Relaxed structures: P63/mmc InGaO3(11-20) on Pa-3 RuSe2(100)

1 cell of InGaO3(11-20) on 2 of RuSe2(100), with [1-100] along [010]; the film is strained by +3.5% and −0.9% in the plane and −1.0% along its normal. The learned potential PET-MAD placed the film on the substrate, for up to three pairs of terminations. DFT then relaxed up to 6 Å on each side of the interface, with the rest of the substrate held and the rest of the film rigid, and the same atoms of each slab alone.

The strained slab of P63/mmc InGaO3(11-20) alone (22 Ga, 22 In and 66 O atoms), relaxed in r2SCAN+rVV10:
110
Lattice="5.9569 0 0 0 11.9137 0 0 0 30.24" pbc="T T F"
O 5.053 1.288 6.899
O 5.358 5.043 6.868
O 1.768 7.245 6.898
O 1.463 11 6.868
O 3.226 3.538 6.975
O 3.594 9.495 6.975
Ga 5.043 3.173 7.14
In 3.391 5.835 7.074
Ga 1.777 9.129 7.14
In 3.43 11.791 7.074
In 0.437 0.311 8.438
In 0.427 6.268 8.438
O 2.403 1.224 8.475
O 4.418 7.181 8.475
O 0.379 3.071 8.552
Ga 2.304 3.185 8.562
O 0.484 9.029 8.552
Ga 4.516 9.142 8.561
O 2.237 5.146 8.733
O 4.584 11.103 8.733
In 3.428 0.282 10.218
O 5.394 1.278 10.222
O 3.409 3.142 10.172
Ga 5.376 3.219 10.227
O 5.349 5.154 10.157
In 3.393 6.24 10.218
O 1.426 7.234 10.223
O 3.411 9.099 10.171
Ga 1.444 9.176 10.227
O 1.471 11.111 10.157
In 0.432 0.23 11.832
O 2.407 1.252 11.832
O 0.479 3.209 11.831
Ga 2.439 3.208 11.831
O 2.409 5.164 11.832
In 0.431 6.187 11.832
O 4.413 7.209 11.831
O 0.384 9.165 11.831
Ga 4.382 9.165 11.831
O 4.412 11.121 11.832
In 3.41 0.23 13.476
O 5.385 1.252 13.476
O 3.458 3.209 13.475
Ga 5.417 3.208 13.475
O 5.387 5.164 13.476
In 3.41 6.187 13.476
O 1.435 7.209 13.475
Ga 1.403 9.165 13.475
O 3.362 9.165 13.475
O 1.433 11.121 13.476
In 0.432 0.23 15.12
O 2.407 1.252 15.12
O 0.479 3.209 15.119
Ga 2.439 3.208 15.119
O 2.409 5.164 15.12
In 0.431 6.187 15.12
O 4.413 7.209 15.12
O 0.384 9.165 15.119
Ga 4.382 9.165 15.119
O 4.412 11.121 15.12
In 3.41 0.23 16.764
O 5.385 1.252 16.764
O 3.458 3.209 16.763
Ga 5.417 3.208 16.764
O 5.387 5.164 16.765
In 3.41 6.187 16.764
O 1.435 7.209 16.764
Ga 1.403 9.165 16.764
O 3.362 9.165 16.763
O 1.433 11.121 16.765
In 0.432 0.23 18.409
O 2.407 1.252 18.408
O 0.479 3.209 18.408
Ga 2.439 3.208 18.408
O 2.409 5.164 18.409
In 0.431 6.187 18.408
O 4.413 7.209 18.408
O 0.384 9.165 18.408
Ga 4.382 9.165 18.408
O 4.412 11.121 18.409
In 3.429 0.288 20.023
O 5.399 1.273 20.02
Ga 5.375 3.219 20.011
In 3.391 6.245 20.022
O 1.422 7.23 20.02
Ga 1.446 9.177 20.01
O 3.409 3.138 20.068
O 5.345 5.16 20.081
O 3.411 9.098 20.068
O 1.475 11.118 20.08
O 2.241 5.145 21.502
O 4.58 11.102 21.502
O 0.376 3.085 21.689
Ga 2.305 3.182 21.679
O 0.488 9.044 21.687
Ga 4.516 9.139 21.677
In 0.435 0.298 21.808
O 2.395 1.219 21.768
In 0.429 6.252 21.807
O 4.426 7.175 21.767
Ga 5.046 3.17 23.104
Ga 1.777 9.127 23.101
In 3.393 5.827 23.173
In 3.428 11.784 23.174
O 5.051 1.284 23.336
O 3.223 3.542 23.272
O 1.77 7.24 23.336
O 3.599 9.5 23.27
O 5.36 5.044 23.389
O 1.461 11.001 23.394
